Relaxed surfaces of OSi4C4 (P-3m1)

Miller indices refer to the conventional cell with roughly a = 3.1 Å, c = 11.1 Å. A slab's termination, or an adsorbate's site, needn't be the most stable one. Unless it was free, the lattice is the bulk crystal's, which may come from another functional.

A (10-10) slab (16 C, 4 O and 16 Si atoms), relaxed in r2SCAN:
36
Lattice="3.0773 0 0 0 11.1751 0 0 0 23.4917" pbc="T T F"
C 0 8.856 6.931
Si 0 7.115 6.989
O 1.539 0.044 7.587
C 1.539 6.246 7.585
Si 1.539 9.534 7.602
Si 1.539 1.617 7.914
C 1.539 4.762 7.899
Si 0 4.12 8.64
C 0 2.231 8.702
Si 1.539 7.053 9.447
C 1.539 8.957 9.472
C 0 6.375 10.328
Si 0 9.538 10.347
O 0 11.174 10.403
Si 0 1.616 10.5
C 0 4.768 10.476
C 1.539 2.239 11.354
Si 1.539 4.136 11.364
Si 0 7.039 12.127
C 0 8.936 12.138
C 1.539 6.407 13.015
Si 1.539 9.559 12.992
O 1.539 0.001 13.088
Si 1.539 1.637 13.144
C 1.539 4.8 13.164
C 0 2.218 14.02
Si 0 4.122 14.045
C 1.539 8.944 14.79
Si 1.539 7.055 14.852
C 0 6.413 15.592
Si 0 9.558 15.577
Si 0 1.641 15.889
C 0 4.929 15.907
O 0 11.131 15.905
Si 1.539 4.06 16.502
C 1.539 2.319 16.561

A (01-11) slab (32 C, 8 O and 32 Si atoms), relaxed in r2SCAN with the first 30 atoms held:
72
Lattice="6.1546 0 0 -1.5386 11.4885 0 0 0 23.3582" pbc="T T F"
Si 0 4.835 9.737
Si 3.077 4.835 9.737
O 1.539 0.618 9.829
O 4.616 0.618 9.829
Si 1.539 7.889 9.922
Si 4.616 7.889 9.922
C 0 2.997 10.175
C 3.077 2.997 10.175
Si 0 10.526 10.206
Si 3.077 10.526 10.206
C 0 7.461 10.937
C 3.077 7.461 10.937
C 0 5.882 11.314
C 3.077 5.882 11.314
Si 0 2.817 12.045
Si 3.077 2.817 12.045
C 0 10.347 12.075
C 3.077 10.347 12.075
Si 1.539 5.454 12.329
Si 4.616 5.454 12.329
O 0 1.236 12.421
O 3.077 1.236 12.421
Si 0 8.508 12.514
Si 3.077 8.508 12.514
C 1.539 3.615 12.768
C 4.616 3.615 12.768
Si 1.539 11.145 12.798
Si 4.616 11.145 12.798
C 1.539 8.079 13.529
C 4.616 8.079 13.529
Si 1.54 4.304 7.039
Si 4.614 4.302 7.036
C 0 9.006 7.023
C 3.077 9.006 7.021
O 1.539 11.41 7.05
O 4.616 11.41 7.048
Si 0 1.483 7.272
Si 3.077 1.484 7.272
Si 0 7.325 7.457
Si 3.077 7.326 7.458
Si 1.539 9.791 7.534
Si 4.616 9.791 7.534
C 1.538 2.359 7.574
C 4.616 2.358 7.575
C 1.538 6.733 8.333
C 4.616 6.73 8.332
C 1.539 5.222 8.742
C 4.616 5.22 8.738
Si 1.539 2.215 9.51
Si 4.615 2.215 9.51
C 1.539 9.745 9.481
C 4.615 9.745 9.481
C 1.541 6.571 13.86
C 4.617 6.549 13.992
Si 1.535 3.549 14.738
Si 4.621 3.55 14.714
C 1.537 11.05 14.678
C 4.614 10.9 14.76
Si 1.513 0.347 15.032
Si 0.035 6.019 14.964
Si 3.045 6.011 14.967
O 4.661 1.896 15.072
Si 1.533 9.229 15.122
O 1.496 1.895 15.156
Si 4.621 8.953 15.211
Si 4.631 0.338 15.263
C -0.002 4.278 15.259
C 3.08 4.263 15.261
C 0.106 8.545 15.98
C 2.972 8.553 15.972
C 0.757 7.323 16.144
C 2.327 7.328 16.143

A (01-11) slab (32 C, 8 O and 32 Si atoms), relaxed in r2SCAN with the first 30 atoms held:
72
Lattice="6.1546 0 0 -1.5386 11.4885 0 0 0 23.3582" pbc="T T F"
Si 0 4.835 9.737
Si 3.077 4.835 9.737
O 1.539 0.618 9.829
O 4.616 0.618 9.829
Si 1.539 7.889 9.922
Si 4.616 7.889 9.922
C 0 2.997 10.175
C 3.077 2.997 10.175
Si 0 10.526 10.206
Si 3.077 10.526 10.206
C 0 7.461 10.937
C 3.077 7.461 10.937
C 0 5.882 11.314
C 3.077 5.882 11.314
Si 0 2.817 12.045
Si 3.077 2.817 12.045
C 0 10.347 12.075
C 3.077 10.347 12.075
Si 1.539 5.454 12.329
Si 4.616 5.454 12.329
O 0 1.236 12.421
O 3.077 1.236 12.421
Si 0 8.508 12.514
Si 3.077 8.508 12.514
C 1.539 3.615 12.768
C 4.616 3.615 12.768
Si 1.539 11.145 12.798
Si 4.616 11.145 12.798
C 1.539 8.079 13.529
C 4.616 8.079 13.529
Si 1.539 4.306 7.033
Si 4.616 4.304 7.031
C 0 9.004 7.016
C 3.077 9.003 7.016
O 1.539 11.408 7.043
O 4.616 11.408 7.043
Si 0 1.477 7.279
Si 3.077 1.477 7.278
Si 0 7.326 7.457
Si 3.077 7.325 7.456
Si 1.539 9.787 7.531
Si 4.616 9.787 7.531
C 1.539 2.355 7.576
C 4.616 2.354 7.577
C 1.539 6.73 8.331
C 4.616 6.729 8.33
C 1.539 5.219 8.74
C 4.616 5.218 8.736
Si 1.539 2.215 9.515
Si 4.615 2.215 9.515
C 1.539 9.745 9.476
C 4.616 9.745 9.476
C 1.541 6.569 13.855
C 4.617 6.548 13.988
Si 1.535 3.533 14.735
Si 4.621 3.522 14.713
C 1.539 11.049 14.669
C 4.61 10.898 14.752
Si 1.511 0.335 15.027
O 4.662 1.881 15.033
Si 0.036 6.021 14.962
Si 3.045 6.013 14.964
Si 1.531 9.241 15.121
O 1.497 1.886 15.156
C -0.002 4.273 15.249
Si 4.622 8.966 15.207
C 3.08 4.258 15.25
Si 4.626 0.331 15.38
C 0.107 8.54 15.977
C 2.971 8.55 15.963
C 0.758 7.321 16.144
C 2.328 7.326 16.143

A (01-12) slab (40 C, 10 O and 40 Si atoms), relaxed in r2SCAN:
90
Lattice="6.1546 0 0 0 12.3811 0 0 0 25.2885" pbc="T T F"
Si 1.379 4.102 6.691
Si 4.781 4.102 6.691
Si 0.003 1.417 7.592
Si 3.08 1.433 7.568
O 0.003 12.241 7.635
O 3.08 12.251 7.629
C 1.533 2.359 7.685
C 4.627 2.359 7.685
C 0.71 6.687 7.86
C 5.45 6.687 7.86
C 1.534 9.877 8.049
C 4.626 9.877 8.049
C 1.464 5.382 8.115
C 4.696 5.382 8.115
Si 0.003 10.724 8.416
Si 3.08 10.712 8.4
Si 1.455 8.232 8.744
Si 4.705 8.232 8.744
Si 3.08 5.29 9.136
Si 0.003 5.203 9.301
Si 1.545 2.638 9.611
Si 4.615 2.638 9.611
C 3.08 7.94 9.752
C 3.08 3.574 10.048
C 0.003 8.049 10.003
C 0.003 3.516 10.131
O 1.564 1.117 10.17
O 4.596 1.117 10.17
C 0.003 11.122 10.335
C 3.08 11.107 10.315
C 3.08 6.551 10.529
C 0.003 6.59 10.619
Si 1.548 12 10.868
Si 4.612 12 10.868
Si 3.08 9.379 11.091
Si 0.003 9.431 11.209
Si 1.561 6.386 11.659
Si 4.599 6.386 11.659
Si 0.003 3.774 11.985
Si 3.08 3.776 11.955
C 1.574 9.2 12.267
C 4.586 9.2 12.267
C 1.549 4.687 12.495
C 4.611 4.687 12.495
O 0.003 2.284 12.616
O 3.08 2.284 12.616
C 1.549 12.263 12.738
C 4.611 12.263 12.738
C 1.574 7.749 12.966
C 4.586 7.749 12.966
Si 0.003 0.794 13.247
Si 3.08 0.792 13.278
Si 1.561 10.564 13.574
Si 4.599 10.564 13.574
Si 0.003 7.518 14.024
Si 3.08 7.57 14.141
Si 1.548 4.949 14.365
Si 4.612 4.949 14.365
C 0.003 10.359 14.614
C 3.08 10.398 14.703
C 0.003 5.827 14.898
C 3.08 5.842 14.918
C 0.003 1.052 15.102
O 1.564 3.452 15.063
O 4.596 3.452 15.063
C 3.08 0.994 15.185
C 0.003 8.9 15.23
C 3.08 9.009 15.481
Si 1.545 1.93 15.622
Si 4.615 1.93 15.622
Si 0.003 11.747 15.932
Si 3.08 11.659 16.097
Si 1.455 8.717 16.489
Si 4.705 8.717 16.489
Si 0.003 6.226 16.817
Si 3.08 6.237 16.833
C 1.464 11.567 17.118
C 4.696 11.567 17.118
C 1.534 7.072 17.184
C 4.626 7.072 17.184
C 0.71 10.262 17.373
C 5.45 10.262 17.373
C 1.533 2.21 17.547
C 4.627 2.21 17.547
Si 0.003 3.151 17.641
O 0.003 4.708 17.598
O 3.08 4.698 17.604
Si 3.08 3.136 17.665
Si 1.379 0.466 18.542
Si 4.781 0.466 18.542

A (11-20) slab (28 C, 7 O and 28 Si atoms), relaxed in r2SCAN:
63
Lattice="5.33 0 0 0 11.1751 0 0 0 22.9519" pbc="T T F"
O 0 0 6.733
C 1.781 2.357 6.904
Si 1.881 4.196 6.875
Si 3.449 6.979 6.875
C 3.549 8.818 6.904
C 0.158 4.922 7.005
C 5.172 6.253 7.005
Si 0.246 1.575 7.094
Si 5.084 9.6 7.094
O 2.665 0 8.323
Si 2.672 1.634 8.329
Si 4.473 4.124 8.347
Si 0.857 7.051 8.347
Si 2.658 9.542 8.329
C 4.445 2.222 8.387
C 0.885 8.953 8.387
C 2.727 4.801 8.45
C 2.603 6.374 8.45
O 0 0 9.906
C 1.808 2.224 9.934
Si 1.818 4.12 9.937
C 0.043 4.79 9.922
C 5.287 6.385 9.922
Si 3.512 7.055 9.937
C 3.522 8.951 9.934
Si 0.032 1.631 9.954
Si 5.298 9.545 9.954
O 2.665 0 11.476
Si 2.678 1.624 11.476
C 4.459 2.239 11.476
Si 4.47 4.138 11.476
C 2.695 4.781 11.476
C 2.635 6.394 11.476
Si 0.86 7.037 11.476
C 0.871 8.936 11.476
Si 2.652 9.551 11.476
O 0 0 13.046
Si 0.032 1.631 12.997
C 1.808 2.224 13.018
Si 1.818 4.12 13.015
C 0.043 4.79 13.03
C 5.287 6.385 13.03
Si 3.512 7.055 13.015
C 3.522 8.951 13.018
Si 5.298 9.545 12.997
C 2.727 4.801 14.502
C 2.603 6.374 14.502
O 2.665 0 14.628
Si 2.672 1.634 14.623
C 4.445 2.222 14.565
Si 4.473 4.124 14.605
Si 0.857 7.051 14.605
C 0.885 8.953 14.565
Si 2.658 9.542 14.623
Si 0.246 1.575 15.858
C 0.158 4.922 15.947
C 5.172 6.253 15.947
Si 5.084 9.6 15.858
C 1.781 2.357 16.048
C 3.549 8.818 16.048
Si 1.881 4.196 16.076
Si 3.449 6.979 16.076
O 0 0 16.219

A (11-21) slab (28 C, 7 O and 28 Si atoms), relaxed in r2SCAN:
63
Lattice="5.33 0 0 2.665 11.2805 0 0 0 24.1685" pbc="T T F"
C 5.117 5.775 7.132
Si 3.759 6.909 7.22
C 3.629 8.718 7.25
O 5.393 11.138 7.399
Si 5.139 9.538 7.568
C 4.495 2.238 7.79
Si 2.946 1.428 7.888
Si 4.486 4.135 7.996
C 2.759 4.644 8.37
C 2.564 6.103 8.392
Si 6.12 6.65 8.408
C 6.229 8.615 8.695
Si 2.666 9.247 8.75
O 2.667 10.89 8.876
Si 5.358 1.249 9.109
C 1.804 1.813 9.285
Si 1.784 3.7 9.564
C 5.35 4.363 9.713
C 5.316 5.931 9.977
Si 3.539 6.581 10.036
C 3.528 8.462 10.28
Si 5.313 9.019 10.36
O 5.35 10.649 10.485
Si 2.705 0.982 10.757
C 4.482 1.576 10.808
Si 4.451 3.46 11.081
C 2.679 4.117 11.214
C 2.65 5.702 11.446
Si 6.209 6.353 11.553
C 6.204 8.234 11.813
Si 2.656 8.831 11.899
O 2.665 10.441 12.084
Si 5.339 0.771 12.269
C 1.791 1.367 12.356
Si 1.786 3.249 12.616
C 5.345 3.899 12.723
C 5.317 5.485 12.955
Si 3.544 6.142 13.087
C 3.513 8.026 13.361
Si 5.29 8.62 13.412
O 5.31 10.233 13.683
Si 2.682 0.583 13.808
C 4.467 1.14 13.888
Si 4.456 3.02 14.132
C 2.679 3.671 14.191
C 2.645 5.239 14.455
Si 6.211 5.902 14.604
C 6.191 7.789 14.883
Si 2.637 8.352 15.059
O 2.663 9.992 15.293
Si 5.329 0.355 15.418
C 1.766 0.986 15.474
Si 1.875 2.952 15.761
C 5.432 3.499 15.777
C 5.236 4.958 15.798
Si 3.509 5.467 16.172
Si 5.049 8.173 16.281
C 3.5 7.363 16.378
Si 2.856 0.063 16.601
O 5.268 9.744 16.769
C 4.366 0.884 16.919
Si 4.236 2.693 16.949
C 2.878 3.827 17.036

A (01-11) slab (64 C, 16 O and 64 Si atoms), relaxed in r2SCAN:
144
Lattice="11.5911 0 0 1.634 12.2002 0 0 0 24.4658" pbc="T T F"
C 7.172 9.133 7.238
C 7.378 10.664 7.238
C 5.888 8.627 7.448
C 6.273 11.488 7.452
Si 3.119 11.846 7.944
Si 2.754 9.099 8.007
C 9.344 1.849 8.109
C 9.749 4.902 8.094
C 10.163 7.966 8.051
C 10.576 11 8.057
O 11.542 0.048 8.248
O 11.941 3.076 8.179
Si 4.853 4.007 8.233
O 12.339 6.093 8.159
Si 5.234 7.037 8.239
O 12.763 9.123 8.249
Si 4.415 0.987 8.252
Si 2.293 5.938 8.344
Si 1.886 2.821 8.354
Si 8.444 8.253 8.371
Si 5.419 10.146 8.377
Si 8.841 11.175 8.373
Si 9.925 0.186 8.584
C 2.542 1.167 8.619
Si 7.688 2.062 8.56
Si 10.315 3.274 8.608
Si 8.095 5.133 8.552
Si 10.708 6.366 8.574
C 3.378 7.355 8.603
Si 11.144 9.379 8.567
C 2.95 4.267 8.684
C 3.689 10.383 8.928
C 6.878 0.597 9.371
C 7.293 3.68 9.424
C 7.707 6.762 9.36
C 8.107 9.785 9.513
C 5.395 0.839 9.865
C 5.804 3.88 9.884
C 6.216 6.919 9.855
C 6.612 9.986 9.925
C 9.838 0.239 10.548
C 10.664 6.325 10.529
Si 2.381 1.2 10.603
C 10.261 3.283 10.564
Si 3.213 7.365 10.596
C 11.065 9.39 10.557
Si 2.81 4.283 10.652
Si 3.583 10.389 10.726
O 1.62 7.508 10.831
O 0.811 1.475 10.883
Si 5.201 2.403 10.892
O 1.222 4.49 10.897
Si 5.613 5.465 10.89
Si 6.013 8.505 10.882
Si 6.41 11.566 10.901
Si 8.016 0.461 10.959
Si 8.437 3.526 10.996
Si 8.841 6.595 10.95
Si 9.244 9.632 11.001
O 2.026 10.613 11.065
Si 11.629 7.753 11.218
Si 10.813 1.64 11.252
C 3.371 2.641 11.303
Si 11.224 4.717 11.257
C 3.783 5.717 11.302
C 4.207 8.735 11.324
Si 12.02 10.819 11.263
C 4.595 11.821 11.363
C 7.785 2.051 11.998
C 8.201 5.122 11.993
C 8.607 8.148 12.009
C 9.012 11.226 12.02
C 7.072 8.353 12.445
C 6.25 2.257 12.473
C 6.666 5.328 12.468
C 7.478 11.431 12.456
C 11.49 7.758 13.103
C 11.878 10.844 13.141
C 10.667 1.662 13.164
Si 3.227 2.662 13.209
C 11.08 4.738 13.163
Si 3.638 5.739 13.214
Si 4.064 8.76 13.203
Si 4.455 11.826 13.248
O 2.468 8.966 13.401
Si 5.609 0.784 13.515
Si 6.013 3.853 13.47
Si 6.434 6.918 13.507
Si 6.84 9.948 13.464
Si 8.838 1.914 13.575
O 1.638 2.888 13.568
Si 9.25 4.976 13.573
O 2.049 5.904 13.583
Si 9.674 8.014 13.565
Si 10.072 11.074 13.584
O 2.874 12.072 13.635
Si 12.501 9.19 13.74
Si 11.64 3.096 13.814
Si 11.238 0.014 13.87
C 3.787 1.054 13.937
C 4.19 4.096 13.902
Si 12.07 6.178 13.863
C 4.612 7.14 13.917
C 5.019 10.189 13.909
C 9.472 9.593 14.54
C 8.234 0.46 14.611
C 8.646 3.499 14.582
C 9.055 6.54 14.601
C 7.158 3.699 15.042
C 7.978 9.794 14.953
C 6.743 0.617 15.106
C 7.573 6.782 15.095
C 12.396 9.196 15.538
C 11.5 3.112 15.781
C 11.908 6.212 15.847
C 11.072 0.024 15.862
Si 3.743 1.013 15.892
Si 6.356 2.246 15.914
Si 4.135 4.105 15.858
Si 6.763 5.317 15.906
Si 4.525 7.193 15.882
Si 4.94 10.201 15.898
Si 0.566 1.441 16.122
Si 0.973 4.558 16.111
Si 7.243 8.405 16.093
Si 10.665 9.433 16.089
Si 7.641 11.326 16.095
Si 9.216 0.342 16.226
Si 9.598 3.372 16.232
Si 10.035 6.392 16.214
O 2.909 7.331 16.218
O 3.321 10.456 16.217
O 2.112 1.286 16.307
O 2.51 4.303 16.287
C 4.702 2.477 16.372
C 5.106 5.53 16.356
C 5.508 8.579 16.409
C 5.921 11.613 16.415
Si 1.374 7.733 16.522
Si 1.739 10.481 16.459
C 9.812 8.091 17.014
C 10.196 10.952 17.018
C 8.707 8.915 17.228
C 8.912 10.447 17.228
